Relaxed crystal structures

Ti2Zn3Al3 (Pmmm), relaxed in r2SCAN:
{"group": "Pmmm", "cell": {"a": 3.914, "b": 3.938, "c": 7.736}, "sites": [["Ti", "2q", 0, 0, 0.252], ["Zn", "1e", 0, 0.5, 0], ["Zn", "2t", 0.5, 0.5, 0.2479], ["Al", "1b", 0.5, 0, 0], ["Al", "1d", 0.5, 0, 0.5], ["Al", "1g", 0, 0.5, 0.5]]}

TiTa3Al3 (P-6m2), relaxed in r2SCAN:
{"group": "P-6m2", "cell": {"a": 5.106, "c": 5.126}, "sites": [["Ta", "2g", 0, 0, 0.2605], ["Ta", "1d", "1/3", "2/3", 0.5], ["Ti", "1f", "2/3", "1/3", 0.5], ["Al", "3j", 0.4994, 0.5006, 0]]}

Hf2Ti2Al3 (P6/mmm), relaxed in r2SCAN:
{"group": "P6/mmm", "cell": {"a": 5.247, "c": 5.158}, "sites": [["Ti", "2e", 0, 0, 0.2668], ["Hf", "2d", "1/3", "2/3", 0.5], ["Al", "3f", 0.5, 0, 0]]}

Hf2TiTaAl3 (P6mm), relaxed in r2SCAN:
{"group": "P6mm", "cell": {"a": 5.216, "c": 5.235}, "sites": [["Ti", "1a", 0, 0, 0.264], ["Ta", "1a", 0, 0, 0.7355], ["Hf", "2b", "1/3", "2/3", 0.5068], ["Al", "3c", 0.5, 0, 0.0029]]}

TiMo4Al3 (Im-3m), relaxed in r2SCAN:
{"group": "Im-3m", "cell": {"a": 6.244}, "sites": [["Ti", "2a", 0, 0, 0], ["Al", "6b", 0, 0.5, 0.5], ["Mo", "8c", 0.25, 0.25, 0.25]]}

Hf2TiWAl3 (P6mm), relaxed in r2SCAN:
{"group": "P6mm", "cell": {"a": 5.167, "c": 5.168}, "sites": [["Ti", "1a", 0, 0, 0.263], ["W", "1a", 0, 0, 0.7311], ["Hf", "2b", "1/3", "2/3", 0.5079], ["Al", "3c", 0.5, 0, 0.0003]]}

TiTa4Al3 (I4/mcm), relaxed in r2SCAN:
{"group": "I4/mcm", "cell": {"a": 10.323, "c": 5.043}, "sites": [["Al", "4a", 0, 0, 0.25], ["Ti", "4b", 0, 0.5, 0.25], ["Al", "8h", 0.1633, 0.6633, 0], ["Ta", "16k", 0.0767, 0.2209, 0]]}

Hf3TiAl3 (P6mm), relaxed in r2SCAN:
{"group": "P6mm", "cell": {"a": 5.299, "c": 5.266}, "sites": [["Ti", "1a", 0, 0, 0.258], ["Hf", "1a", 0, 0, 0.7332], ["Hf", "2b", "1/3", "2/3", 0.4969], ["Al", "3c", 0.5, 0, 0.0009]]}

HfTiTa2Al3 (P-6m2), relaxed in r2SCAN:
{"group": "P-6m2", "cell": {"a": 5.155, "c": 5.221}, "sites": [["Ta", "2g", 0, 0, 0.2621], ["Hf", "1d", "1/3", "2/3", 0.5], ["Ti", "1f", "2/3", "1/3", 0.5], ["Al", "3j", 0.5005, 0.4995, 0]]}

Hf6Ti3Ta3WAl8 (Cmm2), relaxed in PBEsol:
{"group": "Cmm2", "cell": {"a": 15.59, "b": 9.104, "c": 5.142}, "sites": [["W", "2a", 0, 0, -0.0008], ["Al", "4d", 0.3335, 0, 0.0032], ["Al", "8f", 0.083, 0.2505, 0.003], ["Al", "4c", 0.25, 0.25, 0.0005], ["Ti", "4d", 0.1652, 0, 0.2625], ["Ti", "2b", 0, 0.5, 0.2655], ["Ta", "4d", 0.1622, 0, 0.7443], ["Ta", "2b", 0, 0.5, 0.7357], ["Hf", "4e", 0, 0.1659, 0.5057], ["Hf", "8f", 0.3318, 0.1625, 0.5045]]}

Hf8Ti3Ta5Al12 (P6mm), relaxed in r2SCAN:
{"group": "P6mm", "cell": {"a": 10.427, "c": 5.247}, "sites": [["Ta", "1a", 0, 0, 0.262], ["Ta", "1a", 0, 0, 0.7389], ["Ti", "3c", 0.5, 0, 0.2604], ["Ta", "3c", 0.5, 0, 0.7304], ["Hf", "2b", "1/3", "2/3", 0.5041], ["Hf", "6e", 0.1667, 0.8333, 0.5018], ["Al", "6d", 0.2503, 0, -0.0009], ["Al", "6e", 0.25, 0.75, -0.0007]]}

Hf8Ti3Ta5Al12 (Cmm2), relaxed in r2SCAN:
{"group": "Cmm2", "cell": {"a": 10.425, "b": 18.06, "c": 5.249}, "sites": [["Ta", "2a", 0, 0, 0.262], ["Ta", "2a", 0, 0, 0.7393], ["Ta", "2b", 0, 0.5, 0.2706], ["Ti", "2b", 0, 0.5, 0.7405], ["Ti", "4c", 0.25, 0.25, 0.2606], ["Ta", "4c", 0.25, 0.25, 0.7307], ["Hf", "4e", 0, 0.1667, 0.5043], ["Hf", "4e", 0, 0.3333, 0.5018], ["Hf", "8f", 0.2501, 0.0833, 0.4995], ["Al", "4d", 0.2503, 0, 0.0001], ["Al", "8f", 0.1251, 0.1251, 0.0003], ["Al", "8f", 0.3751, 0.125, 0.0001], ["Al", "4e", 0, 0.25, 0.0004]]}

Hf8Ti3Ta5Al12 (P6mm), relaxed in r2SCAN:
{"group": "P6mm", "cell": {"a": 5.215, "c": 20.97}, "sites": [["Al", "3c", 0.5, 0, 0], ["Ta", "1a", 0, 0, 0.0654], ["Hf", "2b", "1/3", "2/3", 0.1255], ["Ta", "1a", 0, 0, 0.1851], ["Al", "3c", 0.5, 0, 0.2504], ["Ti", "1a", 0, 0, 0.3167], ["Hf", "2b", "1/3", "2/3", 0.3766], ["Ta", "1a", 0, 0, 0.4337], ["Al", "3c", 0.5, 0, 0.5004], ["Ti", "1a", 0, 0, 0.5657], ["Hf", "2b", "1/3", "2/3", 0.626], ["Ta", "1a", 0, 0, 0.6831], ["Al", "3c", 0.5, 0, 0.7498], ["Ti", "1a", 0, 0, 0.8144], ["Hf", "2b", "1/3", "2/3", 0.8754], ["Ta", "1a", 0, 0, 0.932]]}
